Relaxed structures from a DFT study of the (11-23) twin boundary in WC-type MoP

They can include metastable forms and reference structures, such as a clean host or a free molecule. Learned potentials proposed many of the starting structures, and made any amorphous part.

One form of the boundary (MoP), relaxed in r2SCAN:
{"group": "P2_1", "cell": {"a": 5.604, "b": 25.504, "c": 6.444, "beta": 115.77}, "sites": [["Mo", "2a", 0.0351, 0.1129, 0.3766], ["Mo", "2a", 0.0421, 0.4402, 0.7831], ["Mo", "2a", 0.1146, 0.8368, 0.5115], ["Mo", "2a", 0.1226, 0.7157, 0.9281], ["Mo", "2a", 0.1892, 0.0097, 0.6825], ["Mo", "2a", 0.1937, 0.5443, 0.0833], ["Mo", "2a", 0.272, 0.1849, 0.8425], ["Mo", "2a", 0.2784, 0.3701, 0.2449], ["Mo", "2a", 0.3399, 0.905, 0.9823], ["Mo", "2a", 0.3451, 0.6479, 0.3866], ["Mo", "2a", 0.4215, 0.079, 0.1456], ["Mo", "2a", 0.4272, 0.4746, 0.5498], ["Mo", "2a", 0.4926, 0.7482, 0.6824], ["Mo", "2a", 0.4978, 0.8025, 0.2965], ["P", "2a", 0.0153, 0.1318, 0.9927], ["P", "2a", 0.0674, 0.4575, 0.1652], ["P", "2a", 0.0757, 0.8533, 0.1284], ["P", "2a", 0.1108, 0.2887, 0.3112], ["P", "2a", 0.1314, 0.7428, 0.3058], ["P", "2a", 0.1642, 0.0268, 0.2991], ["P", "2a", 0.2207, 0.5619, 0.4684], ["P", "2a", 0.2425, 0.2002, 0.4689], ["P", "2a", 0.3, 0.3878, 0.6336], ["P", "2a", 0.3115, 0.923, 0.6003], ["P", "2a", 0.3726, 0.6663, 0.7788], ["P", "2a", 0.3948, 0.0975, 0.761], ["P", "2a", 0.4525, 0.4919, 0.9345], ["P", "2a", 0.4697, 0.8153, 0.92]]}

One form of the boundary (MoP), relaxed in r2SCAN:
{"group": "P2_1", "cell": {"a": 5.604, "b": 25.742, "c": 6.444, "beta": 115.77}, "sites": [["Mo", "2a", 0.016, 0.6943, 0.9221], ["Mo", "2a", 0.0639, 0.9217, 0.2119], ["Mo", "2a", 0.0874, 0.5252, 0.0861], ["Mo", "2a", 0.149, 0.0937, 0.3791], ["Mo", "2a", 0.1605, 0.3539, 0.2451], ["Mo", "2a", 0.2056, 0.8206, 0.5181], ["Mo", "2a", 0.2345, 0.6295, 0.3845], ["Mo", "2a", 0.2981, 0.9909, 0.6838], ["Mo", "2a", 0.3189, 0.456, 0.5512], ["Mo", "2a", 0.3723, 0.1627, 0.8411], ["Mo", "2a", 0.3822, 0.7252, 0.7058], ["Mo", "2a", 0.3862, 0.2789, 0.7107], ["Mo", "2a", 0.4439, 0.8867, 0.9821], ["Mo", "2a", 0.4728, 0.5582, 0.8569], ["P", "2a", 0.0218, 0.7245, 0.2891], ["P", "2a", 0.0379, 0.2692, 0.3151], ["P", "2a", 0.0409, 0.9399, 0.833], ["P", "2a", 0.1124, 0.5432, 0.4695], ["P", "2a", 0.1237, 0.1106, 0.9944], ["P", "2a", 0.1926, 0.8335, 0.1354], ["P", "2a", 0.1998, 0.3688, 0.6385], ["P", "2a", 0.2671, 0.6428, 0.7829], ["P", "2a", 0.2697, 0.0075, 0.2986], ["P", "2a", 0.3433, 0.4724, 0.9353], ["P", "2a", 0.3596, 0.1864, 0.4714], ["P", "2a", 0.4051, 0.3022, 0.0946], ["P", "2a", 0.4183, 0.9049, 0.5964], ["P", "2a", 0.4961, 0.5778, 0.2408]]}

One form of the boundary (58 Mo and 58 P atoms), relaxed in r2SCAN:
116
Lattice="8.4054 5.8027 0 -2.8018 5.8027 0 0 0 26.4992" pbc="T T T"
Mo 2.29 4.699 0.263
Mo 5.098 10.5 0.29
P 1.348 2.458 0.71
P 4.18 8.283 0.736
Mo -0.518 6.028 1.153
Mo 5.095 6.06 1.161
P -1.454 3.803 1.616
P 4.166 3.828 1.616
Mo 2.316 7.38 2.02
Mo -0.543 1.594 2.065
P 1.368 5.167 2.488
P 6.965 5.162 2.513
Mo 2.274 2.949 2.89
Mo 5.106 8.758 2.975
P -1.483 6.522 3.35
P 4.178 6.521 3.422
Mo -0.55 4.268 3.835
Mo 5.119 4.307 3.798
P 1.361 7.869 4.153
P 6.963 7.878 4.371
Mo 2.256 5.641 4.713
Mo 7.882 5.64 4.7
P 1.321 3.452 5.127
Mo -0.405 6.886 5.408
P 4.294 9.283 5.37
Mo 5.046 6.989 5.656
P 4.014 4.709 6.116
P -1.532 4.773 6.062
Mo 2.312 8.358 6.194
P 1.51 2.412 7.125
Mo 0.578 4.668 7.354
Mo 6.19 4.808 7.377
P 6.972 7.045 7.627
P 1.518 6.814 7.696
Mo 6.105 9.25 8.174
Mo 3.394 3.417 8.254
P 4.259 5.701 8.618
P -1.373 5.634 8.692
Mo 0.457 2.013 9.146
Mo 3.311 7.852 9.061
P 4.267 10.064 9.477
P 1.462 4.264 9.569
Mo 0.512 6.499 9.983
Mo 6.111 6.545 9.967
P -1.399 2.958 10.398
P 1.472 8.707 10.439
Mo -2.301 5.155 10.884
Mo 3.34 5.154 10.862
P 1.457 1.565 11.328
P 4.247 7.391 11.296
Mo 3.329 9.623 11.735
Mo 0.494 3.791 11.759
P 1.45 6.016 12.192
P 7.04 6.059 12.185
Mo 3.315 2.451 12.649
Mo 6.115 8.275 12.641
P -1.358 4.688 13.095
P 4.252 4.682 13.069
Mo 0.505 1.105 13.54
Mo 3.314 6.906 13.513
P 1.424 3.322 13.986
P 4.255 9.148 13.96
Mo 0.508 5.546 14.41
Mo 6.122 5.578 14.403
P 1.438 7.777 14.866
P 7.058 7.802 14.866
Mo 3.288 4.225 15.269
Mo 6.147 10.012 15.314
P 4.236 6.439 15.737
P -1.361 6.444 15.763
Mo 3.33 8.656 16.14
Mo 0.497 2.847 16.224
P 7.087 5.083 16.599
P 1.426 5.084 16.672
Mo 0.485 7.298 17.047
Mo 6.154 7.338 17.085
P 4.243 3.737 17.403
P -1.359 3.728 17.621
Mo -2.279 5.965 17.95
Mo 3.348 5.964 17.962
P 4.283 8.153 18.376
P 1.309 2.322 18.62
Mo 6.008 4.72 18.658
Mo 0.558 4.616 18.905
P 7.136 6.833 19.311
Mo 3.292 3.248 19.444
P 1.59 6.897 19.365
P 4.094 9.194 20.374
Mo -0.587 6.797 20.627
Mo 5.026 6.937 20.603
P -1.368 4.56 20.877
P 4.085 4.791 20.946
Mo -0.501 2.355 21.424
Mo 2.209 8.189 21.503
P 1.344 5.904 21.868
P 6.977 5.971 21.941
Mo 2.293 3.753 22.311
Mo 5.147 9.592 22.396
P 1.336 1.541 22.727
P 4.141 7.341 22.818
Mo -0.508 5.061 23.217
Mo 5.091 5.107 23.233
P 7.003 8.647 23.648
P 4.132 2.898 23.688
Mo 2.263 6.451 24.112
Mo 7.905 6.45 24.134
P 1.356 4.215 24.546
P 4.147 10.041 24.578
Mo 2.275 1.982 24.985
Mo 5.11 7.815 25.009
P -1.437 5.546 25.434
P 4.154 5.589 25.442
Mo -0.512 3.331 25.891
Mo 2.289 9.155 25.899
P 1.352 6.923 26.318
P 6.962 6.917 26.345

One form of the boundary (MoP), relaxed in r2SCAN:
{"group": "P2_1", "cell": {"a": 5.604, "b": 25.883, "c": 6.444, "beta": 115.77}, "sites": [["Mo", "2a", 0.0163, 0.3203, 0.5275], ["Mo", "2a", 0.0675, 0.9895, 0.6339], ["Mo", "2a", 0.0862, 0.5931, 0.6645], ["Mo", "2a", 0.1481, 0.1572, 0.7958], ["Mo", "2a", 0.161, 0.4224, 0.8283], ["Mo", "2a", 0.2228, 0.8868, 0.9387], ["Mo", "2a", 0.2431, 0.696, 0.9719], ["Mo", "2a", 0.2468, 0.2511, 0.9894], ["Mo", "2a", 0.3046, 0.0595, 0.1045], ["Mo", "2a", 0.3147, 0.524, 0.1337], ["Mo", "2a", 0.3793, 0.7893, 0.247], ["Mo", "2a", 0.4014, 0.353, 0.2947], ["Mo", "2a", 0.4532, 0.9568, 0.4064], ["Mo", "2a", 0.465, 0.628, 0.432], ["P", "2a", 0.0376, 0.3351, 0.9063], ["P", "2a", 0.0436, 0.0085, 0.2511], ["P", "2a", 0.1096, 0.6101, 0.0454], ["P", "2a", 0.133, 0.1793, 0.4235], ["P", "2a", 0.1873, 0.4376, 0.2117], ["P", "2a", 0.1959, 0.9039, 0.5573], ["P", "2a", 0.2243, 0.7121, 0.3328], ["P", "2a", 0.2602, 0.2666, 0.375], ["P", "2a", 0.2784, 0.0738, 0.7157], ["P", "2a", 0.3279, 0.7927, 0.8511], ["P", "2a", 0.3401, 0.5423, 0.5164], ["P", "2a", 0.4143, 0.3729, 0.6724], ["P", "2a", 0.4248, 0.9733, 0.0197], ["P", "2a", 0.4949, 0.1522, 0.1882]]}

One form of the boundary (54 Mo and 54 P atoms), relaxed in r2SCAN:
108
Lattice="8.4054 -5.8027 0 2.8018 5.8027 0 0 0 24.3828" pbc="T T T"
P 7.439 2.018 0.405
P 1.846 2.057 0.412
Mo 2.785 -0.19 0.834
Mo 8.377 -0.193 0.868
P 7.425 -2.457 1.237
P 4.621 3.354 1.282
Mo 8.387 -4.647 1.726
Mo 5.61 1.14 1.752
P 4.658 -1.076 2.17
P 10.238 -0.988 2.272
Mo 5.57 -3.287 2.6
Mo 2.807 2.6 2.676
P 1.81 0.346 3.012
P 7.608 0.222 3.303
Mo 8.307 -2.106 3.396
Mo 5.563 3.856 3.434
P 4.619 1.543 4.024
Mo 5.558 -0.67 4.363
P 3.394 4.325 4.515
P 6.524 -2.913 4.737
Mo 8.275 -4.905 4.914
Mo 6.849 1.819 5.057
Mo 2.683 0.435 5.189
P 9.508 -2.881 5.347
P 3.574 -1.68 5.791
Mo 8.346 -0.691 5.965
P 6.497 -4.387 6.421
P 3.882 1.906 6.533
Mo 5.684 -2.125 6.915
Mo 2.714 3.919 6.853
P 0.96 0.305 7.137
P 6.468 0.273 7.051
Mo 8.401 -3.319 7.685
Mo 5.767 2.548 7.745
P 9.262 -1.081 8.168
P 3.796 -1.027 8.238
Mo 2.816 1.153 8.569
Mo 8.384 1.126 8.65
P 3.788 3.387 9.016
P 6.578 -2.472 9.107
Mo 5.663 -0.215 9.497
Mo 2.823 5.601 9.452
P 9.341 -3.792 9.906
P 6.566 2.001 9.971
Mo 2.845 -1.561 10.391
Mo 8.418 -1.577 10.392
P 9.378 0.65 10.823
P 3.766 0.659 10.812
Mo 2.823 2.901 11.236
Mo 5.628 -2.918 11.288
P 6.55 -0.688 11.739
P 3.76 5.129 11.688
Mo 8.452 -4.273 12.161
Mo 5.625 1.545 12.152
P 9.361 -2.057 12.603
P 3.768 -2.018 12.596
Mo 8.422 0.19 13.026
Mo 2.831 0.193 13.059
P 3.782 2.457 13.428
P 6.586 -3.354 13.473
Mo 5.598 -1.14 13.943
Mo 2.82 4.647 13.918
P 6.55 1.076 14.362
P 0.969 0.988 14.464
Mo 5.637 3.287 14.791
Mo 8.401 -2.6 14.868
P 9.397 -0.346 15.204
P 3.599 -0.222 15.495
Mo 5.644 -3.856 15.625
Mo 2.901 2.106 15.587
P 6.588 -1.543 16.215
Mo 5.65 0.67 16.554
P 7.813 -4.325 16.706
P 4.683 2.913 16.928
Mo 2.932 4.905 17.106
Mo 4.358 -1.819 17.249
Mo 8.524 -0.435 17.381
P 1.7 2.881 17.539
P 7.633 1.68 17.983
Mo 2.862 0.691 18.156
P 4.71 4.387 18.613
P 7.325 -1.906 18.725
Mo 8.493 -3.919 19.044
Mo 5.523 2.125 19.106
P 4.739 -0.273 19.242
P 10.248 -0.305 19.328
Mo 5.441 -2.548 19.936
Mo 2.806 3.319 19.877
P 7.411 1.027 20.43
P 1.945 1.081 20.36
Mo 8.391 -1.153 20.76
Mo 2.823 -1.126 20.842
P 7.419 -3.387 21.208
P 4.629 2.472 21.299
Mo 8.384 -5.601 21.644
Mo 5.544 0.215 21.688
P 1.866 3.792 22.097
P 4.641 -2.001 22.162
Mo 2.79 1.577 22.583
Mo 8.363 1.561 22.582
P 7.442 -0.659 23.004
P 1.829 -0.65 23.014
Mo 8.385 -2.901 23.427
Mo 5.579 2.918 23.479
P 7.447 -5.129 23.88
P 4.657 0.688 23.93
Mo 5.582 -1.545 24.343
Mo 2.755 4.273 24.352

The cleaved cell (28 Mo and 28 P atoms, net moment 2.4 μB), relaxed in r2SCAN:
56
Lattice="5.6036 0 0 -2.8018 5.8027 0 0 0 38.5041" pbc="T T F"
P 2.929 2.078 7.004
Mo 1.984 4.127 7.615
P 0.09 0.568 7.84
Mo -0.845 2.758 8.396
P -0.003 5.03 8.64
Mo 1.945 1.428 9.172
P 2.919 3.663 9.68
Mo 4.731 0.104 10.084
P 0.087 2.309 10.55
Mo -0.823 4.561 10.974
P 2.887 0.966 11.41
Mo 1.953 3.187 11.873
P 2.896 5.42 12.284
Mo -0.846 1.836 12.76
P 0.082 4.074 13.185
Mo 1.958 0.493 13.634
P 2.885 2.718 14.089
Mo 1.962 4.96 14.519
P 0.089 1.385 14.991
Mo -0.851 3.618 15.383
P 2.916 0.044 15.869
Mo 1.959 2.244 16.281
P 2.902 4.52 16.743
Mo 4.774 0.917 17.224
P 0.05 3.083 17.609
Mo -0.884 5.388 18.005
P 2.93 1.778 18.701
Mo 1.956 3.961 18.834
P -0.247 3.995 19.863
Mo 0.846 1.718 20.219
P 2.749 5.338 20.541
Mo 3.596 2.966 21.092
P 2.738 0.745 21.515
Mo 0.876 4.38 21.937
P -0.092 2.124 22.394
Mo -1.954 5.697 22.832
P 2.737 3.478 23.288
Mo 3.645 1.255 23.734
P -0.088 4.837 24.168
Mo 0.853 2.614 24.607
P -0.078 0.375 25.047
Mo 3.652 3.953 25.499
P 2.722 1.729 25.951
Mo 0.857 5.305 26.377
P -0.085 3.072 26.857
Mo 0.85 0.846 27.256
P 2.717 4.408 27.729
Mo 3.633 2.201 28.159
P -0.086 5.744 28.597
Mo 0.88 3.537 29.051
P -0.107 1.26 29.5
Mo -1.935 4.879 29.9
P 2.816 2.702 30.532
Mo 3.641 0.408 30.689
P -0.11 4.066 31.344
Mo 0.847 1.799 31.5
